Relaxed structures from a DFT study of a vacancy of P next to interstitial H in GaP (F-43m)

They can include metastable forms and reference structures, such as a clean host or a free molecule. Learned potentials proposed many of the starting structures, and made any amorphous part.

A periodic cell (Ga128HP127, charge +2), relaxed in HSE06:
256
Lattice="-10.93 10.93 10.93 10.93 -10.93 10.93 10.93 10.93 -10.93" pbc="T T T"
P 12.295 9.562 -9.563
P 9.561 12.295 -9.564
P 9.563 9.563 -6.835
Ga 8.197 8.197 -5.478
Ga 10.925 10.929 -5.471
Ga 8.191 13.665 -5.467
Ga 5.464 16.392 -5.462
P 9.564 6.83 -4.107
P 6.829 9.565 -4.112
P 4.097 12.297 -4.099
P 6.828 15.022 -4.092
P 4.098 17.759 -4.098
Ga 8.211 5.434 -2.767
Ga 5.442 8.225 -2.759
Ga 10.96 8.183 -2.767
Ga 8.169 10.952 -2.759
Ga 16.396 2.732 -2.726
Ga 13.67 5.458 -2.74
Ga 2.736 10.937 -2.728
Ga 5.457 13.658 -2.729
P 1.365 1.365 -1.365
P 12.295 1.365 -1.365
P 17.76 1.369 -1.36
P 4.095 4.097 -1.369
P 9.563 4.092 -1.369
P 15.029 4.099 -1.365
P 6.792 6.809 -1.396
P 12.302 6.831 -1.369
P 4.114 9.573 -1.35
P 9.585 9.602 -1.396
P 1.365 12.297 -1.367
P 6.821 12.282 -1.352
P 4.097 15.029 -1.367
P 1.366 17.759 -1.366
Ga 8.448 7.946 -0.276
Ga 0.002 0 0.006
Ga 16.395 -0.001 0.005
Ga 2.732 2.726 0.002
Ga 8.205 2.71 -0.008
Ga 13.667 2.727 -0.003
Ga 5.474 5.421 0.01
Ga 10.958 5.436 -0.018
Ga 2.705 8.225 -0.022
Ga 5.506 10.89 0.04
Ga 2.736 13.658 -0.007
Ga 0.002 16.392 0
H 6.451 9.951 0.98
P 4.068 6.809 1.328
P 6.831 -1.367 1.367
P 12.295 -1.367 1.368
P 17.761 -1.367 1.367
P 4.095 1.36 1.366
P 9.566 1.359 1.367
P 15.028 1.366 1.368
P 1.355 4.089 1.359
P 6.83 4.069 1.366
P 12.301 4.093 1.373
P 9.575 6.819 1.394
P 1.352 9.565 1.365
P 4.113 12.281 1.357
P 1.372 15.022 1.364
P -1.364 17.758 1.366
Ga 5.464 -2.732 2.73
Ga 10.929 -2.73 2.734
Ga 16.394 -2.731 2.732
Ga 2.729 -0.005 2.734
Ga 8.198 -0.006 2.734
Ga 13.66 0 2.732
Ga 19.124 0 2.732
Ga -0.009 2.726 2.737
Ga 5.456 2.71 2.741
Ga 10.93 2.723 2.732
Ga 16.394 2.734 2.732
Ga 2.697 5.434 2.747
Ga 8.186 5.42 2.722
Ga -2.736 5.465 2.734
Ga 13.671 5.464 2.732
Ga -0.014 8.197 2.733
Ga 10.974 8.208 2.722
Ga 2.705 10.951 2.705
Ga -0.003 13.665 2.727
Ga 5.442 13.689 2.705
Ga -2.732 16.395 2.73
Ga 2.729 16.397 2.727
Ga -0.001 19.126 2.73
Ga 5.188 7.945 2.985
Ga 8.448 11.206 2.984
P 6.831 -4.095 4.099
P 12.296 -4.096 4.099
P 4.099 -1.366 4.097
P 9.566 -1.366 4.102
P 15.026 -1.366 4.097
P 1.364 1.365 4.098
P 6.831 1.36 4.102
P 12.296 1.366 4.101
P 17.76 1.368 4.097
P -1.37 4.098 4.099
P 4.095 4.092 4.099
P 9.564 4.097 4.1
P 15.028 4.098 4.101
P -4.1 6.828 4.102
P 1.357 6.83 4.1
P 6.858 6.818 4.112
P 12.297 6.83 4.1
P 9.575 9.536 4.111
P -1.371 9.563 4.099
P 4.068 9.602 4.121
P -4.1 12.295 4.097
P 1.362 12.298 4.099
P 6.792 12.326 4.121
P -1.367 15.028 4.096
P 4.096 15.032 4.099
P 1.366 17.761 4.096
Ga 5.465 -5.459 5.461
Ga 10.935 -5.455 5.471
Ga 16.395 -5.461 5.459
Ga 2.738 -2.737 5.457
Ga 8.198 -2.73 5.465
Ga 13.659 -2.727 5.463
Ga 5.464 -0.006 5.468
Ga 10.933 0 5.469
Ga 16.387 0.007 5.455
Ga 2.724 2.724 5.472
Ga 8.196 2.723 5.466
Ga 13.66 2.734 5.464
Ga 5.446 5.435 5.495
Ga -0.01 5.459 5.471
Ga 10.93 5.464 5.466
Ga -2.736 8.196 5.465
Ga 2.697 8.182 5.496
Ga 8.186 8.208 5.51
Ga -5.46 10.93 5.468
Ga -0.007 10.929 5.461
Ga 5.474 10.92 5.509
Ga -2.729 13.656 5.457
Ga 2.731 13.663 5.459
Ga 0.005 16.389 5.455
P 6.823 -6.821 6.84
P 12.297 -6.829 6.833
P 4.099 -4.098 6.83
P 9.563 -4.096 6.832
P 15.026 -4.099 6.828
P 1.374 -1.359 6.821
P 6.832 -1.367 6.831
P 12.302 -1.364 6.838
P -1.367 1.368 6.828
P 4.099 1.365 6.831
P 9.565 1.366 6.832
P 1.363 4.097 6.833
P 6.837 4.092 6.837
P 12.294 4.1 6.83
P -1.37 6.831 6.832
P 4.095 6.831 6.838
P 9.564 6.83 6.833
P -4.099 9.562 6.831
P 1.355 9.571 6.84
P -6.831 12.295 6.831
P -1.368 12.295 6.83
P 4.095 12.299 6.833
P -4.107 15.019 6.821
P 1.367 15.027 6.829
P 6.83 9.564 6.861
Ga 10.936 -8.19 8.206
Ga 8.202 -5.457 8.203
Ga 13.661 -5.459 8.197
Ga 5.469 -2.734 8.195
Ga 10.927 -2.727 8.195
Ga 2.738 -0.002 8.198
Ga 8.196 0 8.196
Ga -0.007 2.733 8.197
Ga 5.461 2.727 8.203
Ga 10.928 2.734 8.196
Ga -2.739 5.467 8.195
Ga 2.724 5.458 8.206
Ga 8.196 5.464 8.206
Ga 13.66 5.466 8.196
Ga -5.466 8.198 8.196
Ga -0.009 8.192 8.203
Ga 5.456 8.189 8.22
Ga 10.93 8.198 8.206
Ga -8.193 10.933 8.203
Ga -2.732 10.925 8.195
Ga 2.732 10.928 8.204
Ga 8.205 10.938 8.22
Ga -5.464 13.656 8.198
Ga 0.006 13.654 8.19
P 9.562 -6.83 9.565
P 6.83 -4.098 9.565
P 12.292 -4.099 9.562
P 4.104 -1.366 9.561
P 9.561 -1.366 9.562
P 1.367 1.369 9.561
P 6.832 1.366 9.564
P -1.367 4.102 9.562
P 4.099 4.098 9.565
P 9.565 4.098 9.564
P -4.1 6.833 9.562
P 1.364 6.832 9.565
P 6.831 6.828 9.57
P -6.832 9.562 9.564
P -1.368 9.564 9.565
P 4.095 9.564 9.57
P 9.566 9.563 9.57
P -4.1 12.29 9.561
Ga 8.198 -8.195 10.935
Ga 5.47 -5.468 10.929
Ga 10.923 -5.461 10.93
Ga 2.754 -2.741 10.922
Ga 8.196 -2.731 10.929
Ga 0.043 -0.01 10.94
Ga 5.469 -0.001 10.931
Ga 10.919 0.007 10.923
Ga 2.738 2.732 10.932
Ga 8.196 2.734 10.93
Ga -2.761 2.759 10.908
Ga -5.473 5.475 10.923
Ga -0.005 5.471 10.931
Ga 5.464 5.462 10.936
Ga -8.2 8.198 10.93
Ga -2.735 8.198 10.929
Ga 2.729 8.196 10.935
Ga 8.198 8.196 10.936
Ga -5.465 10.924 10.931
Ga 0.002 10.924 10.929
P 6.831 -6.831 12.298
P 4.104 -4.102 12.297
P 9.559 -4.099 12.297
P 1.395 -1.366 12.296
P 6.831 -1.367 12.297
P -1.345 1.396 12.258
P 4.104 1.369 12.296
P 9.561 1.368 12.296
P -4.101 4.112 12.295
P 1.374 4.109 12.289
P 6.832 4.099 12.297
P -6.834 6.833 12.296
P -1.367 6.835 12.297
P 4.099 6.832 12.296
Ga 5.47 -2.734 13.664
Ga 2.754 0.008 13.671
Ga 8.196 0 13.66
Ga 5.469 2.735 13.664
Ga 0.03 2.767 13.677
Ga -2.733 5.478 13.663
Ga 2.738 5.473 13.667
P 4.104 -1.367 15.032
P 1.372 1.369 15.029
P -1.366 4.107 15.03
P 4.099 4.1 15.028
P 6.831 6.831 15.025
Ga 2.741 -2.732 16.396
Ga 0.028 0.018 16.424
Ga 2.74 2.74 16.402
Ga -2.718 2.767 16.426
P 1.371 -1.373 17.767
P -1.367 1.369 17.768

A periodic cell (Ga128HP127), relaxed in HSE06:
256
Lattice="-10.93 10.93 10.93 10.93 -10.93 10.93 10.93 10.93 -10.93" pbc="T T T"
Ga 8.246 10.937 -8.223
P 9.694 9.531 -6.962
P 6.861 12.29 -6.844
Ga 5.474 5.469 -5.47
Ga 8.271 8.194 -5.539
Ga 5.487 10.929 -5.484
P 6.884 9.558 -4.152
P 9.579 6.827 -4.115
P 6.828 15.029 -4.096
P 4.083 17.758 -4.082
Ga 5.499 8.207 -2.767
Ga 8.216 10.929 -2.755
Ga 5.461 2.743 -2.729
Ga 10.925 2.721 -2.722
Ga 16.414 2.727 -2.722
Ga 8.202 5.469 -2.742
Ga 13.665 5.471 -2.748
Ga 10.942 8.2 -2.749
Ga 5.472 13.647 -2.74
P 6.802 1.36 -1.354
P 12.298 1.363 -1.357
P 9.557 4.096 -1.367
P 15.034 4.104 -1.374
P 4.122 4.16 -1.39
P 12.295 6.828 -1.375
P 6.851 6.85 -1.378
P 4.12 9.562 -1.388
P 9.579 9.568 -1.379
P 6.845 12.285 -1.378
P 4.099 15 -1.367
P 1.386 1.419 -1.339
P 17.79 1.37 -1.347
Ga 5.416 0.008 0.025
Ga 10.924 0.004 0.009
Ga 16.413 0.004 0.008
Ga 8.18 2.734 0.003
Ga 13.667 2.739 -0.002
Ga 2.766 2.809 -0.034
Ga 0.003 5.49 0.003
Ga 5.481 5.499 -0.004
Ga 10.928 5.464 -0.003
Ga 2.742 8.209 -0.01
Ga 8.215 8.208 -0.005
Ga 13.657 8.197 -0.006
Ga 5.479 10.922 -0.008
Ga 2.734 13.631 -0.002
Ga 5.475 16.355 -0.006
Ga 2.648 18.922 0.084
Ga 0.369 0.098 0.367
P 4.071 1.419 1.346
P 6.804 -1.363 1.367
P 12.296 -1.366 1.366
P 17.788 -1.364 1.365
P -1.339 1.419 1.386
P 9.554 1.373 1.368
P 15.038 1.373 1.364
P 1.366 4.128 1.366
P 6.827 4.116 1.365
P 12.296 4.101 1.366
P 9.569 6.835 1.366
P 15.023 6.835 1.366
P 4.107 6.853 1.368
P 1.366 9.566 1.366
P 6.846 9.565 1.367
P 4.109 12.277 1.367
P 1.366 14.99 1.366
P 6.838 15.006 1.372
P 4.118 17.688 1.405
H 1.364 19.253 1.368
Ga 2.365 0.098 2.363
Ga 0.087 18.92 2.645
Ga 5.409 -2.698 2.74
Ga 8.179 0.004 2.724
Ga 13.668 0.004 2.723
Ga 10.925 2.739 2.734
Ga 16.412 2.734 2.73
Ga 5.446 2.753 2.727
Ga 2.729 5.49 2.729
Ga 8.199 5.474 2.736
Ga 13.664 5.464 2.735
Ga -0.01 8.208 2.742
Ga 5.477 8.207 2.741
Ga 10.934 8.197 2.738
Ga 2.744 10.918 2.744
Ga 8.214 10.924 2.739
Ga -0.003 13.631 2.735
Ga 5.482 13.631 2.74
Ga -0.034 2.808 2.766
Ga 2.752 16.315 2.753
P 3.896 -1.291 3.896
P 6.798 -4.084 4.086
P 9.549 -1.367 4.085
P 15.041 -1.362 4.083
P 1.346 1.419 4.071
P 6.802 1.37 4.079
P 12.294 1.363 4.089
P 4.096 4.127 4.096
P 9.558 4.104 4.106
P 15.035 4.096 4.099
P -1.39 4.16 4.122
P 6.843 6.845 4.112
P 12.296 6.828 4.107
P 1.367 6.853 4.107
P -1.388 9.562 4.12
P 4.126 9.57 4.126
P 9.577 9.563 4.113
P 1.367 12.277 4.109
P 6.853 12.282 4.115
P -1.368 15 4.1
P 4.12 14.981 4.119
P 1.404 17.687 4.119
P -4.083 17.757 4.083
Ga 5.347 -0.006 5.347
Ga 2.739 -2.699 5.409
Ga 13.667 -2.722 5.447
Ga 0.025 0.007 5.416
Ga 10.923 -0.006 5.448
Ga 2.726 2.753 5.445
Ga 10.926 -5.456 5.463
Ga 8.172 -2.726 5.451
Ga -2.729 2.743 5.461
Ga 8.178 2.727 5.454
Ga 13.667 2.721 5.454
Ga -5.47 5.469 5.474
Ga -0.004 5.499 5.481
Ga 5.467 5.479 5.467
Ga 10.927 5.471 5.48
Ga -2.766 8.206 5.498
Ga 2.741 8.207 5.477
Ga 8.211 8.204 5.49
Ga 13.65 8.2 5.481
Ga -5.484 10.929 5.487
Ga -0.008 10.921 5.479
Ga 5.51 10.921 5.511
Ga -2.74 13.647 5.472
Ga 2.74 13.631 5.482
Ga -0.006 16.354 5.476
Ga 5.464 16.393 5.465
P 6.835 -6.828 6.835
P 12.297 -6.814 6.835
P 4.085 -4.084 6.799
P 9.55 -4.085 6.819
P 15.04 -4.08 6.811
P 1.367 -1.364 6.804
P 6.759 -1.351 6.759
P 12.295 -1.365 6.816
P -1.354 1.36 6.801
P 4.079 1.37 6.802
P 9.547 1.352 6.809
P 15.04 1.355 6.817
P 1.365 4.116 6.827
P 6.827 4.102 6.827
P 12.29 4.076 6.823
P 4.112 6.845 6.843
P 1.367 9.565 6.846
P -1.378 12.285 6.845
P -4.096 15.029 6.828
P 1.372 15.005 6.839
P 9.576 6.846 6.863
P -1.378 6.85 6.851
P -4.152 9.558 6.884
P 6.903 9.579 6.903
P -6.844 12.29 6.86
P 4.115 12.282 6.853
Ga 10.935 -8.177 8.216
Ga 8.195 -5.451 8.195
Ga 13.666 -5.431 8.181
Ga 5.451 -2.726 8.172
Ga 10.921 -2.723 8.185
Ga 2.724 0.004 8.179
Ga 8.151 -0.009 8.151
Ga 13.67 -0.008 8.183
Ga 0.002 2.734 8.18
Ga 5.454 2.727 8.178
Ga 10.922 2.701 8.18
Ga 13.667 5.425 8.187
Ga -2.742 5.469 8.202
Ga 2.736 5.474 8.199
Ga 8.197 5.463 8.198
Ga -0.005 8.208 8.215
Ga 5.49 8.204 8.211
Ga -8.223 10.938 8.245
Ga -2.755 10.929 8.216
Ga 2.739 10.924 8.214
Ga -5.538 8.194 8.27
Ga 10.922 8.232 8.253
Ga 8.315 10.924 8.315
P 4.085 -1.367 9.549
P 9.536 -1.36 9.536
P 6.809 1.352 9.547
P 9.543 4.051 9.542
P 12.257 6.758 9.544
P 9.566 -6.803 9.566
P 6.819 -4.085 9.55
P 12.294 -4.077 9.555
P 12.295 1.347 9.553
P 1.368 1.373 9.554
P -1.367 4.096 9.557
P 4.106 4.104 9.558
P -4.116 6.828 9.579
P 1.366 6.835 9.569
P 6.863 6.846 9.576
P -1.379 9.568 9.579
P 4.113 9.563 9.577
P -6.961 9.533 9.693
P 9.766 9.638 9.766
Ga 8.217 -8.177 10.936
Ga 5.463 -5.456 10.926
Ga 8.185 -2.723 10.921
Ga 0.009 0.004 10.924
Ga 5.448 -0.006 10.923
Ga 10.918 -0.012 10.918
Ga -2.722 2.721 10.925
Ga 2.734 2.739 10.925
Ga 8.18 2.701 10.922
Ga 10.909 5.385 10.91
Ga -0.003 5.464 10.928
Ga 5.48 5.471 10.927
Ga -2.749 8.2 10.942
Ga 2.738 8.197 10.935
Ga 8.253 8.231 10.923
P 6.835 -6.814 12.297
P 9.555 -4.077 12.295
P 1.366 -1.366 12.296
P 6.816 -1.365 12.295
P 9.553 1.347 12.295
P -1.357 1.363 12.298
P 4.089 1.363 12.294
P 1.366 4.101 12.296
P 6.823 4.075 12.29
P -1.375 6.828 12.296
P 4.107 6.828 12.296
P 9.543 6.757 12.258
Ga 5.481 8.2 13.65
Ga 8.181 -5.431 13.666
Ga 5.447 -2.722 13.667
Ga 2.723 0.004 13.668
Ga 8.183 -0.009 13.67
Ga -0.002 2.739 13.667
Ga 5.454 2.721 13.667
Ga 8.186 5.424 13.668
Ga -2.748 5.471 13.665
Ga 2.735 5.464 13.664
Ga -0.006 8.197 13.658
P 6.811 -4.08 15.04
P 4.083 -1.362 15.041
P 1.364 1.373 15.038
P 6.817 1.355 15.04
P -1.374 4.104 15.034
P 4.099 4.096 15.035
P 1.366 6.835 15.023
Ga 0.008 0.004 16.413
Ga -2.722 2.727 16.414
Ga 2.729 2.734 16.412
P 1.365 -1.363 17.787
P -1.347 1.37 17.79

A periodic cell (Ga128HP127, charge -1, net moment 1 μB), relaxed in HSE06:
256
Lattice="-10.93 10.93 10.93 10.93 -10.93 10.93 10.93 10.93 -10.93" pbc="T T T"
Ga 8.234 10.931 -8.203
P 9.599 9.531 -6.867
P 6.848 12.294 -6.836
Ga 8.219 8.194 -5.486
Ga 13.642 8.212 -5.532
Ga 5.476 10.932 -5.473
Ga 5.457 16.399 -5.457
P 6.835 4.101 -4.103
P 9.565 6.821 -4.099
P 6.846 9.562 -4.114
P 12.291 9.562 -4.122
P 4.102 12.293 -4.104
P 4.09 17.758 -4.086
Ga 5.468 2.743 -2.736
Ga 10.93 2.714 -2.714
Ga 16.417 2.723 -2.721
Ga 8.198 5.466 -2.731
Ga 13.667 5.469 -2.747
Ga 5.475 8.205 -2.743
Ga 10.935 8.198 -2.747
Ga 8.205 10.932 -2.744
Ga 5.463 13.66 -2.731
Ga 2.721 16.394 -2.711
P 1.407 1.397 -1.355
P 6.833 1.375 -1.37
P 12.3 1.355 -1.351
P 9.565 4.098 -1.364
P 15.036 4.1 -1.371
P 4.124 4.153 -1.391
P 6.843 6.847 -1.369
P 12.298 6.83 -1.373
P 4.105 9.566 -1.373
P 9.573 9.568 -1.374
P 6.836 12.293 -1.37
P 4.095 15.017 -1.363
P 17.791 1.362 -1.345
P 1.374 17.756 -1.33
Ga 10.924 -0.003 0.012
Ga 16.414 -0.003 0.011
Ga 8.192 2.738 0.002
Ga 13.668 2.736 0.001
Ga 2.772 2.789 -0.04
Ga 0.005 5.473 0.005
Ga 5.478 5.491 0
Ga 10.932 5.467 -0.002
Ga 2.736 8.203 -0.004
Ga 8.209 8.207 -0.002
Ga 13.66 8.197 -0.005
Ga 5.472 10.928 -0.001
Ga 2.729 13.652 0.003
Ga 5.443 16.395 0.011
Ga 0.426 0.051 0.367
P 4.087 1.397 1.325
P 12.296 -1.37 1.37
P 17.784 -1.368 1.371
P -1.326 1.378 1.385
P 9.556 1.369 1.372
P 15.037 1.369 1.366
P 1.367 4.107 1.365
P 6.828 4.109 1.367
P 12.296 4.099 1.368
P 4.103 6.845 1.371
P 9.566 6.833 1.368
P 15.025 6.831 1.365
P 1.369 9.569 1.363
P 6.84 9.566 1.37
P 12.292 9.56 1.366
P 4.105 12.289 1.369
P 1.362 15.009 1.37
P 6.828 15.022 1.368
P 4.062 17.756 1.358
H 1.036 19.573 1.696
Ga 2.365 0.052 2.306
Ga 5.39 -2.714 2.719
Ga 8.175 -0.004 2.722
Ga 13.666 0.003 2.728
Ga 5.444 2.734 2.716
Ga 10.924 2.737 2.737
Ga 16.407 2.734 2.733
Ga 2.728 5.473 2.728
Ga 8.197 5.469 2.737
Ga 13.661 5.465 2.737
Ga 0.002 8.203 2.73
Ga 5.474 8.203 2.743
Ga 10.93 8.196 2.74
Ga 2.746 10.924 2.744
Ga 8.208 10.927 2.742
Ga -0.002 13.647 2.734
Ga 5.473 13.651 2.742
Ga 2.727 16.378 2.74
Ga -0.005 18.986 2.738
Ga -0.033 2.776 2.765
P 3.885 -1.309 3.889
P 6.795 -4.08 4.081
P 12.294 -4.097 4.096
P 9.549 -1.367 4.09
P 15.036 -1.362 4.09
P 1.347 1.378 4.058
P 6.799 1.36 4.081
P 12.294 1.365 4.095
P -1.385 4.145 4.117
P 4.094 4.107 4.094
P 9.556 4.101 4.108
P 15.032 4.097 4.099
P 1.37 6.843 4.103
P 6.841 6.84 4.114
P 12.294 6.829 4.108
P -1.365 9.565 4.097
P 4.125 9.57 4.126
P 9.572 9.563 4.113
P 1.371 12.287 4.104
P 6.845 12.289 4.114
P -1.376 14.998 4.108
P 4.103 15.013 4.102
P 1.347 17.678 4.147
P -4.099 17.751 4.097
Ga 5.333 -0.023 5.338
Ga 0.005 0.001 5.428
Ga 2.714 2.726 5.435
Ga 10.925 -5.46 5.466
Ga 16.394 -5.464 5.464
Ga 8.168 -2.73 5.451
Ga 13.664 -2.723 5.453
Ga 10.92 -0.003 5.454
Ga -2.733 2.742 5.465
Ga 8.174 2.722 5.455
Ga 13.661 2.731 5.464
Ga -0.002 5.487 5.477
Ga 5.463 5.467 5.463
Ga 10.925 5.47 5.485
Ga -2.733 8.204 5.466
Ga 2.742 8.201 5.474
Ga 8.211 8.2 5.494
Ga 13.653 8.199 5.484
Ga -5.47 10.928 5.469
Ga 0.003 10.925 5.471
Ga 5.511 10.922 5.512
Ga -2.738 13.644 5.47
Ga 2.744 13.648 5.473
Ga -0.009 16.341 5.499
Ga 5.461 16.396 5.461
P 6.832 -6.829 6.833
P 12.295 -6.821 6.834
P 4.081 -4.083 6.798
P 9.549 -4.09 6.821
P 15.031 -4.083 6.819
P 6.757 -1.353 6.759
P 12.292 -1.364 6.822
P -1.361 1.364 6.815
P 4.077 1.362 6.801
P 9.548 1.359 6.817
P -4.103 4.101 6.835
P 1.366 4.104 6.822
P 6.829 4.101 6.83
P 12.294 4.092 6.835
P -1.372 6.844 6.844
P 4.111 6.839 6.841
P -4.098 9.564 6.83
P 1.37 9.563 6.841
P -6.827 12.305 6.829
P -1.366 12.286 6.839
P 4.114 12.288 6.847
P 9.581 6.85 6.867
P 6.903 9.577 6.905
P 1.372 14.994 6.855
Ga 10.946 -8.196 8.218
Ga 8.199 -5.463 8.199
Ga 13.662 -5.439 8.184
Ga 5.45 -2.732 8.171
Ga 10.919 -2.727 8.188
Ga 2.721 -0.003 8.178
Ga 8.15 -0.008 8.151
Ga 13.663 -0.002 8.19
Ga -0.001 2.734 8.185
Ga 5.453 2.723 8.175
Ga 10.92 2.721 8.189
Ga -2.741 5.469 8.205
Ga 2.734 5.467 8.194
Ga 8.202 5.466 8.202
Ga -5.471 8.203 8.203
Ga -0.004 8.204 8.21
Ga 5.491 8.198 8.212
Ga -8.181 10.943 8.213
Ga -2.737 10.928 8.202
Ga 2.741 10.925 8.21
Ga 10.943 8.216 8.272
Ga 8.324 10.907 8.33
P 9.537 -1.36 9.537
P 6.815 1.358 9.548
P 9.568 -6.823 9.568
P 6.821 -4.091 9.551
P 12.291 -4.085 9.559
P 4.089 -1.368 9.55
P 1.366 1.369 9.555
P 12.293 1.359 9.557
P -1.367 4.097 9.561
P 4.104 4.1 9.556
P 9.56 4.083 9.559
P -4.112 6.828 9.572
P 1.367 6.831 9.567
P 6.864 6.847 9.581
P -6.832 9.56 9.564
P -1.374 9.564 9.576
P 4.112 9.562 9.573
P 9.773 9.621 9.777
Ga 8.227 -8.204 10.948
Ga 5.468 -5.463 10.928
Ga 8.188 -2.728 10.92
Ga 0.004 0.003 10.927
Ga 5.452 -0.005 10.921
Ga 10.919 -0.006 10.916
Ga -2.732 2.731 10.931
Ga 2.731 2.736 10.924
Ga 8.189 2.718 10.918
Ga 10.922 5.448 10.935
Ga -0.005 5.465 10.931
Ga 5.479 5.469 10.925
Ga -2.752 8.199 10.939
Ga 2.737 8.197 10.932
Ga -5.481 10.943 10.913
Ga 8.265 8.212 10.95
Ga -8.272 8.282 11.004
P 6.84 -6.826 12.296
P 9.559 -4.087 12.292
P 6.821 -1.367 12.292
P -1.363 1.365 12.298
P 4.083 1.355 12.292
P 9.558 1.357 12.291
P 1.364 4.099 12.296
P 6.807 4.064 12.29
P 9.516 6.748 12.316
P -1.376 6.829 12.298
P 4.105 6.83 12.294
P -4.127 9.565 12.292
Ga 8.185 -5.443 13.664
Ga 5.452 -2.726 13.666
Ga 2.72 -0.003 13.668
Ga 8.192 -0.005 13.66
Ga -0.005 2.737 13.668
Ga 5.446 2.714 13.662
Ga 8.163 5.411 13.671
Ga -2.753 5.47 13.667
Ga 2.734 5.467 13.66
Ga -0.008 8.196 13.662
Ga 5.479 8.198 13.657
P 6.818 -4.086 15.034
P 4.086 -1.366 15.037
P 1.361 1.369 15.036
P 6.823 1.356 15.028
P -1.376 4.101 15.036
P 4.096 4.098 15.027
Ga 0.01 -0.004 16.417
Ga -2.723 2.722 16.418
Ga 2.73 2.738 16.4
P 1.37 -1.365 17.789
P -1.349 1.36 17.793
